Relaxed structures from a DFT study of an interstitial O2 molecule in amorphous In-Ga-Zn oxide (In:Ga:Zn = 4:2:3)

They can include metastable forms and reference structures, such as a clean host or a free molecule. Learned potentials proposed many of the starting structures, and made any amorphous part.

A periodic cell (Ga16In32O98Zn24, net moment 2 μB), relaxed in r2SCAN:
170
Lattice="12.9624 0 0 0 12.9624 0 0 0 12.9624" pbc="T T T"
O 2.341 10.037 0.232
In 1.127 5.575 0.388
Zn 4.658 4.288 0.467
Zn 1.514 11.822 0.584
O 9.582 12.286 0.644
Zn 2.791 1.649 0.655
Zn 4.976 11.777 0.808
O 9.844 5.085 0.939
Ga 9.646 1.108 0.989
In 6.35 1.738 0.976
O 12.669 12.034 0.955
O 7.612 7.536 1.187
O 12.441 9.028 1.223
O 3.095 12.679 1.179
O 6.388 3.744 1.329
O 0.049 3.882 1.314
In 9.761 7.292 1.345
O 4.018 7.401 1.331
In 7.47 9.606 1.348
O 11.339 1.692 1.394
Zn 5.879 6.72 1.449
In 11.02 10.749 1.36
Zn 3.447 9.249 1.723
O 5.244 10.068 1.82
O 5.587 0.139 2.144
Zn 11.271 4.663 2.058
O 9.567 9.376 2.098
O 8.252 1.27 2.221
O 1.155 6.3 2.265
O 2.115 2.155 2.353
O 3.899 4.517 2.422
In 12.516 0.255 2.643
O 11.217 6.724 2.715
In 3.12 6.409 2.985
In 0.065 7.952 2.991
Zn 7.322 12.643 2.98
Ga 0.559 3.263 3.07
Ga 6.216 4.158 3.109
O 2.151 8.789 3.107
O 7.52 10.743 3.192
O 11.008 11.916 3.208
In 3.28 12.829 3.211
O 6.085 5.998 3.26
Ga 3.349 3.031 3.531
O 11.859 4.071 3.789
O 1.243 12.17 3.837
O 12.958 1.721 4.037
Zn 8.542 1.964 4.037
O 5.199 2.843 3.953
O 7.796 3.778 3.998
Zn 9.053 9.742 4.031
In 5.642 10.226 4.01
O 1.84 3.9 4.273
Zn 1.764 10.261 4.333
O 12.537 9.48 4.369
O 3.811 11.147 4.358
Zn 11.192 5.844 4.463
Ga 6.623 7.13 4.579
O 5.183 8.273 4.581
O 3.324 1.31 4.678
O 8.22 8.057 4.657
O 7.346 0.493 4.813
O 2.846 6.444 5.021
O 12.878 6.687 5.043
In 11.692 11.312 5.069
Zn 11.555 2.555 5.183
In 5.588 1.493 5.495
In 1.331 0.645 5.551
O 9.683 2.284 5.554
O 9.663 10.806 5.626
In 1.237 5.238 5.71
O 9.861 5.612 5.784
In 8.15 4.306 5.918
O 4.594 4.566 5.879
O 6.347 10.896 5.901
Zn 7.993 11.907 5.924
In 3.581 8.086 5.994
O 12.283 0.096 6.074
O 6.932 6.155 6.184
In 12.856 8.396 6.237
O 1.817 9.311 6.152
Zn 4.161 11.407 6.351
O 4.141 3.666 6.561
O 12.525 3.724 6.573
In 8.884 7.37 6.568
O 4.861 0.235 6.947
O 6.873 2.668 6.904
O 2.352 12.147 6.852
O 12.323 10.363 6.989
O 10.858 7.93 7.055
O 1.858 1.858 7.184
Zn 10.919 4.582 7.214
O 4.296 9.62 7.226
In 8.924 1.851 7.547
O 4.307 6.77 7.599
O 8.351 9.249 7.624
Zn 6.362 9.869 7.568
In 10.335 9.951 7.643
O 9.129 3.956 7.736
O 1.762 4.83 7.68
O 8.031 12.83 7.84
Ga 0.856 3.204 7.887
In 1.279 10.729 7.868
Zn 11.82 12.905 7.935
Zn 3.226 0.716 7.971
Ga 6.258 6.439 7.992
O 0.263 7.732 8.27
O 10.696 1.431 8.442
Zn 6.042 12.781 8.447
O 8.189 6.562 8.511
Ga 6.393 3.047 8.733
O 6.168 8.165 8.75
O 5.735 4.777 8.759
In 3.525 5.186 8.781
Ga 11.487 7.277 8.822
O 11 5.48 8.943
O 10.61 11.583 8.879
In 4.132 8.569 9.077
O 5.767 11.026 9.143
O 0.271 12.219 9.141
O 5.528 1.539 9.284
Ga 8.919 12.09 9.296
Zn 8.939 4.97 9.412
O 0.279 2.638 9.513
O 2.237 9.685 9.465
In 8.232 8.457 9.637
O 10.404 8.662 9.593
O 8.006 2.648 9.654
O 3.135 0.262 9.867
O 3.193 3.489 9.887
Zn 11.327 2.157 10.023
O 3.062 6.872 10.065
In 1.134 7.867 10.186
In 1.191 0.865 10.339
O 8.288 10.662 10.304
Zn 11.955 5.114 10.629
O 12.189 7.068 10.69
O 9.083 0.104 10.864
In 12.233 11.649 11.017
In 4.69 0.999 11.115
In 6.194 10.302 11.091
In 2.988 10.859 11.138
Ga 8.082 1.624 11.161
O 4.33 9.101 11.183
O 12.124 0.853 11.313
Ga 2.191 3.762 11.329
O 8.456 5.166 11.274
O 12.913 9.498 11.318
O 7.157 8.387 11.368
Ga 11.124 8.673 11.375
O 11.005 3.562 11.454
O 0.549 4.601 11.605
O 1.334 12.038 11.6
O 4.71 11.851 11.841
O 6.629 0.969 12.022
Zn 7.403 6.627 12.048
O 10.659 10.572 11.979
Ga 8.955 11.495 12.011
O 1.596 2.132 12.128
In 3.831 7.087 12.115
Ga 9.451 4.147 12.405
O 1.611 7.47 12.357
O 9.95 7.77 12.361
O 3.003 4.947 12.565
O 5.585 5.993 12.572
O 8.903 2.358 12.691
In 12.474 2.49 12.711
O 4.431 2.256 12.828
O 7.31 10.969 12.803
Ga 0.805 9.044 12.959

A periodic cell (Ga16In32O98Zn24, net moment 2 μB), relaxed in HSE06:
170
Lattice="12.9624 0 0 0 12.9624 0 0 0 12.9624" pbc="T T T"
Ga 0.814 9.031 0.013
O 2.35 10.025 0.242
Zn 4.673 4.266 0.449
In 1.125 5.579 0.383
Zn 1.529 11.808 0.6
O 9.595 12.279 0.625
Zn 2.785 1.651 0.654
Zn 4.969 11.775 0.815
O 9.821 5.102 0.935
O 12.674 12.022 0.947
Ga 9.656 1.101 0.97
In 6.353 1.728 0.972
O 7.612 7.567 1.179
O 12.46 9.041 1.244
O 3.089 12.688 1.223
O 0.015 3.909 1.291
In 9.751 7.305 1.341
O 4.014 7.373 1.348
O 11.354 1.665 1.375
O 6.36 3.712 1.358
In 7.471 9.624 1.354
In 11.023 10.742 1.356
Zn 5.895 6.721 1.457
Zn 3.455 9.223 1.744
O 5.245 10.064 1.835
Zn 11.27 4.708 2.039
O 5.627 0.129 2.111
O 9.565 9.384 2.086
O 8.279 1.271 2.207
O 2.068 2.217 2.312
O 1.167 6.304 2.252
O 3.972 4.489 2.504
In 12.501 0.239 2.638
O 11.214 6.742 2.708
In 3.118 6.365 2.986
In 0.073 7.949 2.994
Zn 7.342 12.644 2.967
Ga 0.529 3.266 3.051
Ga 6.081 4.145 3.128
O 2.132 8.792 3.102
O 7.514 10.734 3.196
O 11.031 11.881 3.203
In 3.233 12.777 3.244
O 6.101 6.003 3.265
Ga 3.296 2.977 3.559
O 11.841 4.081 3.767
O 1.211 12.141 3.84
O 12.926 1.715 4.016
Zn 8.525 1.992 4.02
O 5.141 2.762 3.986
O 7.669 3.75 4.042
Zn 9.049 9.724 4.026
In 5.649 10.225 4.025
O 1.809 3.92 4.251
O 12.545 9.457 4.39
Zn 1.73 10.229 4.352
O 3.819 11.132 4.367
Zn 11.202 5.854 4.462
O 3.202 1.284 4.648
Ga 6.63 7.125 4.587
O 5.206 8.284 4.616
O 8.229 8.041 4.665
O 7.376 0.482 4.802
O 2.852 6.457 5.011
O 12.888 6.683 5.057
In 11.698 11.285 5.068
Zn 11.541 2.596 5.163
In 5.668 1.49 5.516
O 9.668 2.318 5.546
In 1.291 0.628 5.55
O 9.677 10.789 5.61
In 1.255 5.246 5.703
O 9.855 5.616 5.771
In 8.155 4.31 5.909
O 4.636 4.565 5.9
O 6.351 10.903 5.903
Zn 8.009 11.9 5.929
In 3.588 8.085 6
O 12.282 0.049 6.077
O 6.938 6.157 6.191
O 1.824 9.291 6.17
In 12.87 8.383 6.255
Zn 4.139 11.405 6.36
O 4.138 3.672 6.516
O 12.513 3.741 6.574
In 8.887 7.362 6.57
O 4.847 0.255 6.919
O 6.885 2.665 6.919
O 2.331 12.137 6.869
O 12.337 10.337 6.999
O 10.862 7.92 7.057
O 1.821 1.851 7.164
Zn 10.91 4.604 7.22
O 4.289 9.617 7.239
In 8.938 1.87 7.548
O 4.294 6.779 7.612
O 8.358 9.237 7.608
Zn 6.354 9.87 7.567
In 10.337 9.936 7.618
O 9.118 3.969 7.727
O 1.779 4.816 7.656
O 8.023 12.859 7.828
Zn 3.206 0.732 7.946
Ga 0.847 3.207 7.869
In 1.265 10.732 7.893
Zn 11.805 12.899 7.944
Ga 6.259 6.44 7.99
O 0.269 7.726 8.282
O 10.702 1.453 8.44
Zn 6.036 12.793 8.426
O 8.188 6.574 8.507
Ga 6.4 3.053 8.742
O 5.73 4.778 8.745
O 6.163 8.163 8.736
In 3.513 5.21 8.788
Ga 11.493 7.287 8.828
O 10.553 11.591 8.78
O 11.001 5.495 8.953
In 4.136 8.568 9.081
O 5.788 11.038 9.147
O 0.246 12.204 9.183
O 5.552 1.54 9.297
Ga 8.898 12.089 9.274
Zn 8.94 4.987 9.408
O 0.298 2.638 9.504
O 2.242 9.69 9.479
In 8.24 8.465 9.609
O 10.407 8.665 9.59
O 8.01 2.664 9.659
O 3.132 0.336 9.852
O 3.209 3.543 9.906
Zn 11.357 2.158 10.024
O 3.062 6.887 10.078
In 1.14 7.875 10.192
In 1.197 0.874 10.34
O 8.296 10.661 10.291
Zn 11.963 5.135 10.636
O 12.201 7.094 10.687
O 9.066 0.099 10.843
In 4.699 0.989 11.108
In 6.21 10.293 11.078
In 12.295 11.664 11.097
Ga 8.085 1.627 11.152
O 4.345 9.088 11.184
In 2.999 10.816 11.174
O 12.149 0.857 11.325
Ga 2.195 3.774 11.338
O 8.468 5.17 11.276
O 7.17 8.379 11.325
O 12.936 9.505 11.343
Ga 11.138 8.693 11.364
O 11.031 3.575 11.47
O 0.583 4.655 11.582
O 1.389 12.051 11.613
O 4.705 11.842 11.838
O 6.632 0.992 12.019
Zn 7.387 6.626 12.026
O 10.685 10.592 11.953
Ga 8.969 11.491 11.989
O 1.579 2.154 12.127
In 3.827 7.075 12.129
Ga 9.461 4.152 12.404
O 1.622 7.469 12.363
O 10 7.795 12.383
O 3.004 4.939 12.603
O 5.579 5.997 12.578
O 8.93 2.357 12.67
In 12.473 2.489 12.717
O 4.423 2.234 12.813
O 7.332 10.941 12.781

A periodic cell (Ga16In32O98Zn24, charge -1, net moment 1 μB), relaxed in r2SCAN:
170
Lattice="12.9624 0 0 0 12.9624 0 0 0 12.9624" pbc="T T T"
Ga 0.84 9.09 0.004
In 1.105 5.663 0.24
O 2.381 10.085 0.26
Zn 4.653 4.276 0.501
Zn 2.642 1.68 0.646
Zn 1.563 11.855 0.637
O 9.555 12.318 0.654
Zn 4.975 11.784 0.778
O 12.655 12.017 0.763
O 9.713 5.177 0.935
Ga 9.598 1.143 1.007
In 6.261 1.732 1.051
O 12.871 4.133 1.149
O 7.608 7.604 1.208
O 12.463 9.066 1.222
O 3.115 12.755 1.21
O 6.403 3.747 1.323
O 4.06 7.399 1.311
In 9.752 7.367 1.329
Zn 5.916 6.716 1.442
In 7.463 9.664 1.354
In 11.026 10.784 1.357
O 11.249 1.719 1.483
O 1.039 1.827 1.715
Zn 3.479 9.241 1.736
O 5.253 10.101 1.833
Zn 11.194 4.793 1.994
O 1.164 6.429 2.108
O 9.57 9.432 2.099
O 5.565 0.095 2.201
O 8.196 1.299 2.233
O 3.851 4.431 2.43
In 12.645 0.31 2.547
O 11.205 6.789 2.711
Ga 0.377 3.233 2.936
In 3.083 6.368 2.884
In 0.082 7.991 2.982
Ga 6.391 4.139 3.11
O 2.166 8.846 3.102
Zn 7.311 12.678 3.05
O 6.12 5.961 3.243
O 7.538 10.779 3.202
O 11.159 11.948 3.163
In 3.42 12.793 3.228
O 11.75 4.056 3.686
O 1.307 12.175 3.809
O 5.376 2.808 3.939
Ga 3.498 3.253 3.86
O 7.969 3.825 3.984
O 1.718 3.964 3.973
Zn 9.07 9.76 4.029
In 5.689 10.231 4.044
O 12.912 1.739 4.112
Zn 8.61 1.969 4.051
O 3.125 1.471 4.4
Zn 11.249 5.852 4.437
O 12.547 9.484 4.385
Zn 1.776 10.284 4.351
O 3.865 11.154 4.406
Ga 6.658 7.106 4.557
O 8.242 8.064 4.632
O 5.239 8.272 4.563
O 7.402 0.543 4.856
O 2.866 6.459 4.913
O 12.937 6.679 5.017
In 11.738 11.339 5.056
Zn 11.541 2.589 5.181
In 1.287 0.672 5.496
In 5.735 1.662 5.635
O 9.699 2.305 5.607
In 1.323 5.192 5.626
O 9.696 10.838 5.582
O 3.644 4.018 5.73
O 9.933 5.655 5.78
In 8.271 4.313 5.935
In 3.603 8.08 5.933
O 6.396 10.932 5.911
Zn 8.038 11.953 5.957
O 12.304 0.065 6.138
O 1.856 9.313 6.148
O 6.987 6.131 6.151
In 12.907 8.386 6.24
Zn 4.165 11.424 6.393
O 12.548 3.78 6.511
In 8.925 7.399 6.541
O 4.32 3.328 6.624
O 2.348 12.18 6.848
O 4.859 0.292 6.899
O 7.023 2.734 6.978
O 10.896 7.956 7.049
O 12.368 10.352 6.995
O 1.834 1.903 7.104
Zn 11.007 4.676 7.228
O 4.33 9.614 7.19
O 4.369 6.76 7.497
In 9.012 1.891 7.64
O 8.373 9.267 7.589
Zn 6.385 9.88 7.552
In 10.36 9.981 7.601
O 1.743 4.88 7.655
Ga 0.851 3.248 7.838
O 9.248 3.999 7.762
O 8.011 12.899 7.841
Zn 3.22 0.809 7.901
Ga 6.305 6.462 7.945
In 1.269 10.779 7.915
Zn 11.842 12.941 8.006
O 0.295 7.751 8.29
Zn 6.022 12.822 8.439
O 10.787 1.515 8.531
O 8.236 6.601 8.477
In 3.607 5.128 8.604
O 6.188 8.178 8.72
O 10.521 11.661 8.728
Ga 6.455 3.106 8.779
O 5.822 4.831 8.77
Ga 11.512 7.358 8.843
O 11.047 5.559 8.958
In 4.144 8.561 9.037
O 5.783 11.055 9.113
O 0.259 12.228 9.244
O 5.623 1.573 9.316
Ga 8.874 12.102 9.284
Zn 9.001 5.028 9.4
O 0.326 2.695 9.477
O 2.263 9.689 9.468
In 8.259 8.482 9.614
O 10.419 8.742 9.578
O 8.069 2.709 9.691
O 3.169 0.387 9.791
O 3.365 3.522 9.86
O 3.157 6.851 9.996
Zn 11.405 2.264 10.113
In 1.193 7.776 10.188
In 1.228 0.938 10.31
O 8.287 10.665 10.296
Zn 12 5.182 10.631
O 12.176 7.183 10.727
O 9.015 0.118 10.858
In 4.664 1.075 11.116
In 6.206 10.314 11.062
Ga 8.07 1.669 11.188
Ga 2.263 3.894 11.207
O 0.828 5.046 11.221
O 4.365 9.107 11.165
In 3.009 10.83 11.158
O 8.536 5.208 11.251
O 7.161 8.384 11.332
In 12.367 11.743 11.299
O 12.182 0.922 11.381
Ga 11.147 8.772 11.37
O 12.951 9.6 11.362
O 11.16 3.652 11.549
O 1.503 12.174 11.645
O 4.721 11.89 11.816
O 1.619 2.314 11.994
Zn 7.445 6.637 12.025
O 10.655 10.635 11.974
Ga 8.953 11.526 12.009
O 6.59 1.089 12.061
In 3.902 7.068 12.068
O 1.705 7.572 12.31
Ga 9.526 4.186 12.391
O 9.945 7.885 12.357
O 3.048 4.985 12.58
O 5.646 5.981 12.573
O 8.97 2.398 12.661
O 7.296 10.998 12.784
O 4.347 2.232 12.94
In 12.573 2.377 12.91

A periodic cell (Ga16In32O98Zn24, charge -1, net moment 1 μB), relaxed in HSE06:
170
Lattice="12.9624 0 0 0 12.9624 0 0 0 12.9624" pbc="T T T"
Ga 0.843 9.078 0.009
In 1.109 5.659 0.249
O 2.387 10.068 0.254
Zn 4.635 4.259 0.51
Zn 2.633 1.66 0.635
Zn 1.569 11.833 0.636
O 9.562 12.311 0.641
Zn 4.96 11.782 0.787
O 12.661 12.013 0.765
O 9.718 5.184 0.926
Ga 9.598 1.135 0.996
In 6.261 1.729 1.041
O 12.879 4.132 1.154
O 7.604 7.641 1.246
O 12.482 9.089 1.236
O 3.106 12.747 1.23
O 6.376 3.729 1.346
O 4.051 7.382 1.321
In 9.733 7.375 1.328
Zn 5.925 6.728 1.444
In 7.467 9.686 1.371
In 11.031 10.787 1.356
O 11.251 1.705 1.462
O 1.027 1.826 1.715
Zn 3.484 9.226 1.745
O 5.253 10.103 1.846
Zn 11.214 4.826 1.98
O 1.163 6.448 2.099
O 9.573 9.448 2.094
O 5.567 0.107 2.182
O 8.205 1.296 2.224
In 12.64 0.315 2.54
O 3.847 4.428 2.452
O 11.198 6.808 2.704
Ga 0.368 3.227 2.941
In 3.07 6.352 2.882
In 0.08 8.004 2.981
Zn 7.297 12.688 3.049
Ga 6.358 4.132 3.128
O 2.148 8.86 3.092
O 6.126 5.959 3.248
O 7.526 10.782 3.212
O 11.189 11.935 3.159
In 3.401 12.786 3.238
O 11.746 4.066 3.676
O 1.308 12.174 3.814
Ga 3.482 3.243 3.872
O 5.356 2.793 3.96
O 7.929 3.815 4.013
O 1.705 3.968 3.977
Zn 9.062 9.749 4.029
O 12.891 1.733 4.109
Zn 8.601 1.974 4.051
In 5.69 10.226 4.056
O 3.079 1.469 4.367
Zn 11.25 5.863 4.432
O 12.552 9.477 4.4
Zn 1.765 10.277 4.358
O 3.884 11.167 4.404
Ga 6.661 7.099 4.564
O 8.243 8.054 4.647
O 5.252 8.276 4.587
O 7.402 0.543 4.855
O 2.859 6.475 4.902
O 12.936 6.684 5.029
In 11.738 11.327 5.053
Zn 11.533 2.622 5.173
In 1.272 0.665 5.487
In 5.762 1.667 5.647
O 9.694 2.31 5.613
In 1.324 5.205 5.615
O 9.706 10.833 5.574
O 3.659 4.009 5.728
O 9.927 5.658 5.777
In 8.275 4.316 5.941
In 3.607 8.077 5.939
O 6.401 10.928 5.913
Zn 8.04 11.953 5.962
O 12.321 0.025 6.139
O 1.865 9.3 6.148
O 6.989 6.127 6.156
In 12.92 8.386 6.247
Zn 4.157 11.425 6.395
O 12.542 3.788 6.517
In 8.931 7.394 6.545
O 4.331 3.336 6.604
O 4.859 0.304 6.889
O 2.343 12.173 6.859
O 7.027 2.737 6.987
O 10.9 7.954 7.049
O 12.38 10.335 7.005
O 1.824 1.896 7.078
Zn 11.004 4.692 7.232
O 4.323 9.609 7.2
O 4.361 6.765 7.502
In 9.014 1.902 7.646
O 1.756 4.869 7.625
O 8.386 9.26 7.581
Zn 6.38 9.881 7.556
In 10.367 9.97 7.584
Ga 0.858 3.243 7.82
O 9.246 4.002 7.76
O 8.012 12.912 7.841
Zn 3.212 0.812 7.891
Ga 6.303 6.458 7.942
In 1.26 10.791 7.927
Zn 11.834 12.937 8.008
O 0.303 7.751 8.288
Zn 6.024 12.829 8.431
O 10.769 1.503 8.546
O 8.234 6.61 8.47
In 3.593 5.158 8.61
O 6.185 8.173 8.709
O 10.497 11.653 8.679
Ga 6.45 3.107 8.784
O 5.817 4.833 8.767
Ga 11.523 7.365 8.841
O 11.049 5.573 8.963
In 4.152 8.566 9.039
O 5.8 11.058 9.124
O 5.628 1.574 9.331
Ga 8.873 12.1 9.275
O 0.25 12.226 9.262
Zn 9.009 5.045 9.391
O 0.341 2.677 9.456
O 2.269 9.704 9.472
In 8.271 8.491 9.589
O 10.425 8.739 9.576
O 8.06 2.703 9.688
O 3.165 0.438 9.794
O 3.35 3.574 9.859
O 3.147 6.877 9.998
Zn 11.43 2.254 10.114
In 1.195 7.813 10.183
In 1.229 0.934 10.318
O 8.296 10.662 10.286
Zn 11.995 5.2 10.643
O 12.198 7.2 10.712
O 9.002 0.11 10.851
In 4.674 1.056 11.118
In 6.222 10.297 11.055
Ga 8.07 1.665 11.182
Ga 2.252 3.894 11.212
O 8.536 5.193 11.245
O 4.379 9.098 11.161
In 3.02 10.806 11.178
O 0.808 5.025 11.258
O 7.187 8.367 11.299
In 12.393 11.749 11.324
O 12.206 0.923 11.393
Ga 11.16 8.784 11.362
O 0.002 9.602 11.372
O 11.159 3.654 11.55
O 1.526 12.163 11.642
O 4.721 11.876 11.815
O 1.612 2.316 11.995
Zn 7.392 6.6 11.956
O 10.675 10.65 11.955
Ga 8.964 11.517 11.996
O 6.592 1.096 12.062
In 3.883 7.062 12.074
O 1.702 7.565 12.306
Ga 9.528 4.183 12.393
O 10.006 7.89 12.38
O 3.039 4.986 12.585
O 5.625 5.991 12.576
O 8.972 2.394 12.652
O 7.316 10.963 12.766
O 4.343 2.214 12.927
In 12.575 2.385 12.914

A periodic cell (Ga16In32O98Zn24, charge -2), relaxed in r2SCAN:
170
Lattice="12.9624 0 0 0 12.9624 0 0 0 12.9624" pbc="T T T"
Zn 4.827 4.222 0.081
In 1.149 5.768 0.2
O 2.395 10.109 0.32
O 12.643 4.426 0.518
Zn 5.268 11.616 0.64
Zn 2.567 1.814 0.715
Zn 1.663 11.929 0.696
O 9.431 12.338 0.68
O 12.708 12.012 0.799
Ga 9.561 1.181 0.945
O 9.681 5.141 0.924
In 6.219 1.745 1.136
O 7.633 7.535 1.076
O 12.491 9.048 1.231
In 9.784 7.314 1.272
In 7.499 9.578 1.341
In 11.018 10.769 1.333
O 3.046 0.021 1.374
O 11.226 1.715 1.395
O 6.252 3.772 1.384
Zn 5.967 6.615 1.438
O 4.083 7.282 1.378
O 0.905 2.092 1.769
Zn 11.325 4.835 1.839
Zn 3.492 9.165 1.755
O 5.289 9.975 1.81
O 9.581 9.375 2.046
O 5.786 12.851 2.026
O 8.223 1.378 2.234
O 1.218 6.333 2.18
In 12.543 0.324 2.527
O 11.227 6.758 2.651
Zn 7.563 12.588 2.932
In 3.11 6.332 3.021
In 0.08 7.961 2.996
O 2.172 8.827 3.146
O 11.005 11.963 3.101
In 3.955 0.144 3.214
Ga 5.945 4.115 3.173
O 4.089 4.432 3.2
O 6.397 5.946 3.202
O 7.576 10.691 3.185
Ga 0.359 3.094 3.29
O 11.823 4.102 3.515
O 5.058 2.042 3.575
Zn 9.18 9.715 4.003
In 5.69 10.215 4.015
Zn 8.619 1.947 4.05
O 0.797 11.897 4.072
O 12.757 1.592 4.205
Ga 3.415 3.026 4.311
O 7.226 3.421 4.339
O 1.717 3.853 4.267
O 3.897 11.287 4.298
O 2.713 1.295 4.386
Zn 11.215 5.773 4.364
O 12.139 9.262 4.375
Zn 1.966 10.356 4.356
O 5.201 8.236 4.525
Ga 6.669 7.113 4.556
O 8.24 8.089 4.641
O 7.518 0.407 4.776
In 11.811 11.302 4.943
O 2.824 6.408 5.045
O 12.859 6.63 5.036
In 5.956 1.666 5.519
In 1.214 0.45 5.596
O 9.617 2.378 5.611
O 9.739 10.821 5.564
Zn 11.514 2.024 5.666
In 1.219 5.23 5.728
O 9.858 5.612 5.688
O 4.513 3.299 5.912
In 8.192 4.289 5.948
O 6.379 10.905 5.883
Zn 8.074 11.871 5.937
In 3.595 8.063 5.962
O 1.819 9.255 6.08
O 12.078 0.127 6.202
O 6.986 6.153 6.16
In 12.854 8.383 6.203
Zn 4.168 11.486 6.377
O 12.461 3.673 6.543
In 8.936 7.395 6.523
O 4.899 0.341 6.805
O 2.331 12.043 6.808
O 7.047 2.665 7.041
O 12.399 10.38 6.963
O 10.889 7.94 7.069
O 1.661 1.744 7.202
Zn 10.96 4.673 7.194
O 4.297 9.624 7.178
O 4.204 3.151 7.351
O 4.386 6.745 7.504
Zn 6.373 9.865 7.523
In 10.382 10.002 7.548
O 8.388 9.294 7.582
In 8.949 1.909 7.733
O 1.739 4.803 7.679
Ga 0.788 3.195 7.846
O 9.22 4.027 7.761
O 8.016 12.858 7.821
Zn 3.444 1.258 7.871
In 1.3 10.702 7.949
Ga 6.326 6.476 7.962
Zn 11.827 12.857 8.091
O 0.311 7.706 8.272
O 10.812 1.534 8.442
Zn 6 12.806 8.369
In 3.69 5.006 8.522
O 8.266 6.633 8.465
Ga 6.322 3.079 8.735
O 6.194 8.203 8.703
O 5.91 4.871 8.831
O 10.5 11.614 8.791
O 11.078 5.555 8.939
Ga 11.519 7.354 8.852
In 4.141 8.53 9.029
O 5.794 11.043 9.074
Ga 8.837 12.074 9.283
O 0.269 12.184 9.286
O 5.692 1.487 9.387
Zn 8.979 5.026 9.396
O 0.333 2.745 9.543
O 2.275 9.616 9.496
In 8.301 8.493 9.594
O 10.451 8.765 9.574
O 3.179 0.539 9.706
O 8.011 2.727 9.684
O 3.528 3.544 9.993
O 3.27 6.787 10
Zn 11.39 2.24 10.063
In 1.244 7.434 10.148
In 1.245 0.941 10.276
O 8.278 10.657 10.329
Zn 12.043 5.152 10.649
O 8.943 0.128 10.845
O 12.178 7.193 10.751
O 0.989 5.258 10.966
In 6.196 10.276 10.995
In 4.621 1.06 11.14
Ga 7.978 1.679 11.169
Ga 2.26 3.928 11.18
O 8.526 5.237 11.235
O 4.374 9.074 11.196
In 2.974 10.751 11.195
O 7.153 8.38 11.28
O 12.188 0.929 11.368
O 11.07 3.641 11.393
Ga 11.17 8.803 11.361
O 12.923 9.669 11.408
In 12.398 11.77 11.359
O 1.567 12.208 11.676
O 4.691 11.856 11.779
O 1.594 2.374 12.001
Zn 7.523 6.686 12.036
O 10.629 10.683 12.026
Ga 8.906 11.546 12.017
O 6.546 1.099 12.128
In 3.946 7.072 12.074
Ga 9.522 4.195 12.348
O 1.754 7.626 12.308
O 9.934 7.924 12.318
O 5.68 5.958 12.511
O 8.922 2.42 12.62
O 3.052 4.973 12.634
O 7.226 10.95 12.789
O 4.319 2.268 12.938
In 12.544 2.447 12.868
Ga 0.846 9.134 12.956
